Relaxed structures from a DFT study of an N vacancy near the interface of Si3N4 on the polar faces of GaN

They can include metastable forms and reference structures, such as a clean host or a free molecule. Learned potentials proposed many of the starting structures, and made any amorphous part.

A periodic cell (Ga150H42N291Si100, charge +1), relaxed in HSE06:
583
Lattice="11.0371 11.4701 0 -11.9201 11.4701 0 -0.2932 -0.2245 23.9293" pbc="T T T"
H -4.254 10.303 0.018
H 7.221 10.315 0.032
N -1.756 12.696 0.432
N 0.028 6.62 0.55
N 9.721 12.697 0.454
N -0.408 18.097 0.531
N -2.296 4.398 0.689
N -2.732 15.872 0.678
N 0.762 3.558 0.841
N 2.168 8.855 0.841
N -0.94 9.63 0.787
N -7.176 11.085 0.774
N 4.311 11.092 0.791
N -4.929 13.436 0.812
N 6.555 13.434 0.822
N -8.081 14.179 0.84
N 3.399 14.184 0.838
N 0.323 15.033 0.826
N -5.787 16.449 0.76
N 5.685 16.449 0.757
N 1.722 20.329 0.836
N -1.383 21.105 0.792
N 3.056 5.773 0.887
N -3.176 7.353 0.927
N -6.218 8.077 0.894
N 5.266 8.078 0.902
N -10.237 11.901 0.865
N 1.247 11.9 0.864
N 2.613 17.248 0.879
N -3.614 18.827 0.925
N -4.066 10.402 1.004
N 7.417 10.402 1.017
Ga -3.182 13.968 1.239
Ga -1.347 7.835 1.349
Ga -2.251 10.969 1.304
Ga 9.23 10.97 1.324
Ga 8.3 13.966 1.258
Ga -1.786 19.309 1.346
Ga 0.402 1.677 1.37
Ga -0.528 4.868 1.419
Ga 4.755 6.259 1.415
Ga 1.782 7.027 1.368
Ga 0.84 10.179 1.391
Ga -5.394 11.742 1.444
Ga -0.039 13.149 1.351
Ga -6.23 14.644 1.408
Ga 5.252 14.643 1.409
Ga -0.966 16.345 1.405
Ga 4.309 17.731 1.413
Ga 1.338 18.501 1.363
Ga 0.396 21.652 1.396
Ga 2.582 4.079 1.467
Ga -3.636 5.557 1.453
Ga -7.565 9.337 1.492
Ga 3.918 9.337 1.497
Ga 6.093 11.743 1.464
Ga -8.546 12.369 1.455
Ga 2.936 12.373 1.456
Ga 2.14 15.555 1.459
Ga -4.072 17.03 1.451
Ga -4.483 8.613 1.553
Ga 7.001 8.613 1.564
N 0.35 1.744 3.347
N -0.515 4.831 3.34
N -1.378 7.846 3.312
N -2.266 10.939 3.288
N 9.216 10.94 3.306
N -0.091 13.217 3.331
N -3.13 13.982 3.259
N 8.354 13.976 3.279
N -0.957 16.308 3.328
N -1.819 19.319 3.311
N 2.565 4.003 3.411
N -3.608 5.548 3.375
N 4.813 6.32 3.387
N 1.689 7.092 3.356
N -7.575 9.366 3.411
N 3.908 9.366 3.417
N 0.81 10.124 3.367
N -5.396 11.67 3.397
N 6.093 11.669 3.414
N -8.45 12.421 3.407
N 3.033 12.421 3.408
N -6.273 14.737 3.369
N 5.211 14.733 3.371
N 2.126 15.474 3.402
N -4.049 17.024 3.374
N 4.37 17.788 3.384
N 1.245 18.563 3.35
N 0.367 21.595 3.369
N -4.483 8.613 3.457
N 7 8.615 3.469
Ga -4.915 13.471 3.948
Ga 0.8 3.512 4.003
Ga -2.27 4.27 3.982
Ga 3.023 5.807 3.978
Ga -0.055 6.6 4.009
Ga -3.137 7.334 4.005
Ga 2.12 8.862 4.019
Ga -0.957 9.648 3.964
Ga -4.035 10.429 3.99
Ga 7.454 10.428 4.015
Ga -10.242 11.924 3.987
Ga 1.236 11.926 3.972
Ga -1.839 12.713 3.969
Ga 9.647 12.709 3.998
Ga 6.57 13.47 3.961
Ga -8.024 14.207 4.03
Ga 3.457 14.211 4.021
Ga 0.356 14.989 3.982
Ga -2.714 15.743 3.972
Ga -5.821 16.504 4.02
Ga 5.657 16.503 4.018
Ga 2.578 17.281 3.973
Ga -0.499 18.075 4.011
Ga -3.572 18.806 4.016
Ga 1.675 20.334 4.021
Ga -1.395 21.118 3.978
Ga -6.257 8.086 4.052
Ga 5.228 8.083 4.059
Ga -7.142 11.16 4.053
Ga 4.345 11.159 4.053
N -2.267 4.28 5.938
N 3.019 5.81 5.948
N -3.15 7.344 5.947
N -0.964 9.65 5.931
N -4.045 10.417 5.942
N -1.844 12.705 5.931
N -4.925 13.465 5.923
N 6.562 13.462 5.939
N 0.36 14.997 5.937
N -2.714 15.754 5.926
N 2.573 17.281 5.942
N -1.399 21.121 5.94
N -1.391 1.228 5.965
N 0.805 3.518 5.961
N -0.07 6.583 5.957
N -6.262 8.099 5.987
N 5.223 8.098 5.995
N -9.356 8.879 5.97
N 2.127 8.88 5.974
N 7.449 10.417 5.971
N -7.148 11.164 5.997
N 4.345 11.163 5.997
N -10.24 11.933 5.963
N 1.241 11.936 5.957
N -8.027 14.22 5.982
N 3.458 14.222 5.973
N -5.814 16.511 5.964
N 5.667 16.507 5.962
N -0.516 18.061 5.959
N -3.584 18.819 5.96
Ga 0.377 1.738 6.624
Ga -2.719 2.499 6.588
Ga 2.573 4.032 6.607
Ga -0.502 4.793 6.593
Ga -3.602 5.555 6.559
Ga 4.777 6.305 6.608
Ga 1.707 7.083 6.584
Ga -1.389 7.868 6.572
Ga -4.487 8.629 6.563
Ga 6.999 8.626 6.583
Ga -7.593 9.376 6.607
Ga 3.898 9.377 6.602
Ga -10.676 10.156 6.616
Ga 0.798 10.155 6.59
Ga -2.288 10.926 6.568
Ga 9.212 10.915 6.613
Ga -5.375 11.688 6.586
Ga 6.116 11.684 6.604
Ga -8.483 12.443 6.621
Ga 3.012 12.443 6.595
Ga -0.082 13.221 6.578
Ga -3.173 13.975 6.57
Ga -6.257 14.723 6.591
Ga 5.229 14.72 6.589
Ga 2.128 15.502 6.586
Ga -0.952 16.269 6.58
Ga -4.046 17.03 6.564
Ga 4.334 17.774 6.593
Ga 1.263 18.56 6.588
Ga -1.826 19.352 6.601
N -2.723 2.509 8.548
N -3.609 5.566 8.499
N -6.699 6.293 8.544
N 1.709 7.094 8.531
N -1.392 7.885 8.521
N -4.496 8.633 8.51
N 6.987 8.633 8.532
N -7.597 9.364 8.549
N 3.895 9.37 8.545
N -2.306 10.933 8.525
N -5.394 11.678 8.549
N -0.084 13.232 8.548
N -3.181 13.982 8.525
N -6.267 14.722 8.544
N 5.224 14.713 8.548
N 2.129 15.494 8.55
N -0.943 16.275 8.534
N -4.055 17.045 8.503
N 1.265 18.563 8.533
N 0.384 1.742 8.599
N 2.571 4.039 8.571
N -0.489 4.806 8.55
N 4.775 6.303 8.56
N -10.67 10.155 8.589
N 0.793 10.159 8.591
N 9.209 10.916 8.579
N 6.101 11.672 8.579
N -8.486 12.45 8.578
N 3.021 12.446 8.555
N -1.824 19.38 8.554
Ga -2.273 4.315 9.13
Ga -0.057 6.613 9.145
Ga -3.168 7.354 9.11
Ga -6.258 8.089 9.134
Ga -2.729 15.783 9.121
Ga -0.507 18.08 9.137
Ga -3.597 18.827 9.131
Ga -1.392 1.237 9.191
Ga 0.83 3.527 9.248
Ga -5.358 5.026 9.153
Ga 3.006 5.816 9.226
Ga 5.226 8.091 9.164
Ga -9.354 8.865 9.216
Ga 2.149 8.855 9.165
Ga -1.012 9.669 9.16
Ga -4.069 10.408 9.167
Ga 7.442 10.397 9.187
Ga 4.316 11.14 9.19
Ga -7.176 11.151 9.173
Ga 1.254 11.979 9.153
Ga -1.856 12.712 9.159
Ga -4.946 13.461 9.179
Ga 6.553 13.46 9.186
Ga -8.033 14.233 9.223
Ga 3.453 14.233 9.203
Ga 0.378 15.008 9.219
Ga -5.805 16.499 9.168
Ga 2.563 17.278 9.193
Ga -10.222 11.92 9.279
Ga -1.378 21.15 9.28
N -3.155 7.38 11.027
N -2.732 15.818 11.047
N -3.591 18.847 11.048
N -1.415 1.253 11.134
N -2.27 4.363 11.057
N -5.342 4.985 11.111
N -0.053 6.671 11.072
N -6.245 8.049 11.073
N 5.222 8.069 11.098
N -4.083 10.401 11.138
N -7.218 11.099 11.11
N 4.285 11.087 11.147
N 1.254 11.974 11.137
N -1.872 12.72 11.102
N -4.945 13.441 11.148
N -5.794 16.466 11.121
N 2.557 17.277 11.142
N -0.512 18.109 11.058
N 0.828 3.548 11.249
N 2.983 5.854 11.181
N -9.343 8.835 11.174
N 2.121 8.888 11.159
N -1.031 9.738 11.198
N 7.426 10.4 11.173
N 6.559 13.442 11.18
N -8.037 14.246 11.18
N 3.451 14.226 11.165
N 0.38 15.016 11.22
N -10.216 11.902 11.257
N -1.371 21.208 11.317
Ga 0.786 10.182 11.415
Ga -0.972 16.346 11.649
Ga -2.682 2.587 11.695
Ga -0.505 4.897 11.666
Ga -3.612 5.628 11.718
Ga -6.689 6.257 11.702
Ga 4.791 6.272 11.748
Ga -1.416 7.893 11.722
Ga -4.498 8.592 11.697
Ga 6.985 8.582 11.722
Ga -7.56 9.287 11.744
Ga -5.469 11.64 11.711
Ga 6.047 11.645 11.667
Ga -3.165 14.042 11.675
Ga -4.061 17.089 11.734
Ga -1.842 19.365 11.74
Ga 0.356 1.725 11.849
Ga -2.403 11.024 11.83
Ga 9.141 11.001 11.835
Ga 3.025 12.435 11.827
Ga -0.119 13.217 11.809
Ga -6.266 14.698 11.784
Ga 5.216 14.694 11.763
Ga 1.222 18.528 11.813
Ga 2.604 4.082 11.941
Ga 1.666 7.12 11.876
Ga 3.902 9.265 11.856
Ga -8.448 12.444 11.865
Ga 2.159 15.531 11.914
Ga -10.553 10.11 12.005
H -0.176 12.951 13.345
H 0.208 1.527 13.393
H 3.175 12.482 13.412
H -8.223 12.575 13.441
N -2.48 2.98 13.543
N -2.941 14.386 13.523
N -0.644 5.27 13.603
N -3.38 5.784 13.629
N -6.454 6.096 13.597
N 5.059 6.109 13.629
N -1.515 7.867 13.62
N -4.509 8.285 13.59
N 6.963 8.289 13.611
N -5.805 11.491 13.55
N 5.653 11.482 13.612
N -1.107 16.639 13.594
N -1.941 19.259 13.633
N -7.431 8.672 13.739
H 4.946 10.742 13.684
N -3.821 17.209 13.652
N 0.949 18.593 13.735
N 2.957 4.324 13.818
N 1.347 7.399 13.778
N 3.984 8.692 13.759
N 2.535 15.728 13.791
N -2.878 11.416 13.903
N 8.607 11.481 13.944
N -6.333 14.601 13.891
N 5.16 14.594 13.891
H 0.022 4.611 14.035
N -9.919 9.808 13.956
H -0.43 15.98 13.999
Si -2.284 4.607 14.082
H -7.229 9.605 14.126
H -5.363 14.866 14.094
H 6.134 14.865 14.069
Si -2.745 16.001 14.083
Si -3.093 7.43 14.152
Si -5.993 7.61 14.193
Si 5.412 7.681 14.201
Si -3.543 18.863 14.159
Si -0.234 6.932 14.292
Si -0.668 18.286 14.263
H -2.141 10.895 14.416
H 0.077 14.067 14.432
Si -7.35 16.143 14.38
Si 4.123 16.124 14.36
H 0.471 2.682 14.456
H 9.362 10.978 14.473
Si 1.93 19.8 14.48
Si 2.484 8.405 14.646
Si -4.508 11.157 14.61
Si -6.266 12.817 14.602
Si 7.033 11.18 14.694
Si 5.207 12.888 14.704
Si -3.029 13.145 14.684
Si 8.47 13.209 14.691
N 0.571 3.423 15.151
N 6.874 12.857 15.238
N 0.179 14.783 15.152
Si 2.193 3.928 15.287
Si -10.575 10.598 15.252
N -4.604 12.822 15.277
Si 1.776 15.348 15.264
Si 1.145 10.34 15.376
N 1.237 12.08 15.432
N -10.379 12.273 15.511
N -2.248 4.336 15.743
N -0.625 10.467 15.65
N -2.668 15.684 15.739
N -1.242 22.128 15.671
N -1.711 13.193 15.818
N 2.984 14.171 15.825
N -1.342 1.849 15.909
N -5.79 7.639 15.901
N 5.705 7.66 15.914
N -3.017 7.847 15.863
N -4.887 10.163 15.922
N -7.235 11.95 15.904
N 4.289 11.925 15.937
N -8.543 14.221 15.851
N -3.443 19.305 15.863
N -0.388 6.814 16.035
N 6.631 10.176 15.963
N -0.831 18.222 16.008
N -7.213 16.312 16.112
N 4.264 16.292 16.088
Si -0.836 3.476 16.175
N -8.679 8.026 16.167
Si -0.427 12.136 16.163
Si -1.244 14.827 16.161
Si -0.072 0.807 16.292
N 2.856 7.962 16.306
Si 2.637 12.608 16.274
Si -8.878 12.656 16.277
H -2.416 5.113 16.368
N 1.957 5.262 16.425
Si -4.447 8.578 16.442
H -2.833 16.449 16.379
N 1.517 16.692 16.386
Si 7.058 8.565 16.453
Si -1.683 7.584 16.917
Si -7.106 7.921 16.896
N -10.194 10.014 16.886
Si -6.198 10.862 16.916
Si -2.104 19.022 16.898
Si 4.443 7.903 16.973
Si 5.311 10.841 16.973
Si -7.382 14.817 16.995
Si 4.111 14.805 16.99
N 1.372 10.004 17.104
H -5.491 13.53 17.082
H 6.04 13.563 17.132
Si 0.055 17.182 17.14
Si 3.455 5.406 17.232
Si 0.504 5.768 17.173
Si 3.002 16.855 17.201
Si -0.305 10.144 17.335
Si -0.809 21.657 17.289
N -7.237 9.574 17.507
N -0.396 4.221 17.621
Si -8.971 9.155 17.591
N 4.301 9.556 17.588
N -0.824 15.634 17.592
Si 2.585 9.098 17.738
N -6.227 13.825 17.726
N 5.268 13.832 17.738
H -4.654 6.037 17.848
H -5.094 17.5 17.844
N -0.578 11.75 17.932
N -9.317 12.822 17.922
N 2.138 12.822 17.893
N -1.614 20.366 17.927
N -0.135 0.302 18.004
N -1.176 8.894 17.962
N -2.068 6.421 18.103
N -2.504 17.865 18.086
N 3.622 18.158 18.096
N 3.501 4 18.215
N 4.126 6.669 18.163
N -4.395 8.759 18.152
N 7.097 8.756 18.168
N -5.072 11.58 18.172
N 6.421 11.592 18.202
N 3.06 15.457 18.191
H -9.851 12.073 18.335
H 1.631 12.057 18.313
N 0.624 6.748 18.618
N 0.174 18.19 18.57
H -3.198 13.596 18.713
Si -3.538 5.978 18.808
H 8.288 13.611 18.757
Si -3.976 17.437 18.8
Si 7.383 10.35 18.901
Si -4.102 10.353 18.876
Si -9.234 14.189 18.945
Si 2.253 14.175 18.93
Si -1.844 15.337 19.027
N -1.805 2.201 19.123
Si -1.4 3.883 19.058
N -2.251 13.658 19.071
Si -6.017 12.735 19.155
Si 5.45 12.741 19.184
N -3.11 4.414 19.349
N -9.366 8.831 19.323
N -3.55 15.871 19.342
Si -1.098 0.673 19.426
Si -0.898 6.507 19.39
N 2.18 8.788 19.44
Si -1.531 12.137 19.363
Si -1.335 17.957 19.37
N -2.487 10.666 19.487
N 8.995 10.659 19.5
Si -1.798 20.748 19.631
Si -4.967 8.114 19.718
Si 6.521 8.107 19.739
Si -1.365 9.284 19.657
Si 3.844 17.736 19.819
Si 4.303 6.249 19.872
Si 1.171 18.716 19.921
N 1.315 3.011 19.976
Si 1.62 7.228 19.996
N -6.935 11.383 19.951
N 4.554 11.367 19.974
N 0.906 14.481 19.974
N -0.532 4.968 20.086
N -8.081 13.74 20.113
N 3.44 13.714 20.066
N -0.967 16.417 20.057
N -6.472 16.346 20.202
N 4.994 16.357 20.17
N -4.403 18.306 20.25
N 2.582 5.826 20.307
N -3.973 6.849 20.253
N -1.572 7.761 20.339
N -6.575 7.913 20.263
N 4.924 7.903 20.32
N -4.825 9.742 20.316
N 6.659 9.735 20.334
N 2.135 17.315 20.26
N -2.01 19.222 20.306
Si -4.356 4.037 20.447
N -5.504 13.925 20.371
N 5.981 13.937 20.384
Si -4.795 15.494 20.444
N -9.773 11.774 20.5
N 1.719 11.768 20.508
Si 1.138 4.633 20.629
N -0.01 9.878 20.592
Si -9.752 10.047 20.57
Si 1.739 10.039 20.621
Si 0.705 16.111 20.606
N -0.458 21.342 20.583
Si -6.688 9.728 20.799
Si 4.802 9.713 20.834
Si -8.14 12.181 20.799
Si 3.35 12.175 20.809
Si -7.006 14.804 20.77
Si 4.469 14.817 20.753
Si 0.704 13.051 21.049
N -0.477 0.918 21.146
Si 1.141 1.583 21.059
H -0.365 10.711 21.078
N -0.916 12.397 21.106
H -0.818 22.152 21.101
Si -2.783 7.357 21.479
H 0.158 8.203 21.523
Si -3.208 18.821 21.466
N 0.265 18.812 21.533
H -0.279 19.672 21.485
N 0.701 7.343 21.583
N -8.33 9.873 21.663
N 3.159 9.881 21.714
Si -4.209 10.08 21.915
Si 7.285 10.072 21.93
N -3.54 11.735 22.143
N -4.116 4.298 22.182
N 7.945 11.73 22.159
N -4.546 15.755 22.178
N 0.773 4.811 22.335
N -3.276 8.728 22.327
N 8.222 8.719 22.323
N 0.345 16.283 22.313
N -1.933 6.009 22.37
N -5.942 10.136 22.398
N 5.554 10.139 22.424
N -7.394 15.082 22.421
N 4.066 15.095 22.402
N -2.359 17.475 22.35
Si -1.662 1.243 22.513
N 1.68 2.286 22.544
N -1.357 3.017 22.53
H -4.341 12.283 22.47
H 7.139 12.271 22.487
N -7.844 12.394 22.473
N 3.65 12.406 22.479
Si -2.102 12.714 22.485
N 1.24 13.752 22.537
N -1.79 14.487 22.515
H -6 6.109 22.555
H 5.495 6.103 22.562
Si -0.596 17.689 22.635
Si -0.17 6.213 22.659
Si -2.509 4.381 22.845
Si -2.941 15.851 22.834
Si -6.127 16.177 22.938
Si 5.338 16.184 22.935
Si 0.38 3.333 23.05
Si -7.421 10.815 22.954
Si 4.075 10.828 22.974
Si -8.49 13.86 23.05
Si 2.988 13.866 23.048
Si -0.057 14.808 23.034
H -1.299 9.387 23.697
H 1.483 20.108 23.746
H -1.747 20.866 23.703
H -3.518 7.288 23.848
H -6.474 7.906 23.806
H 5.013 7.909 23.814
H 1.934 8.632 23.75
H -3.959 18.769 23.846
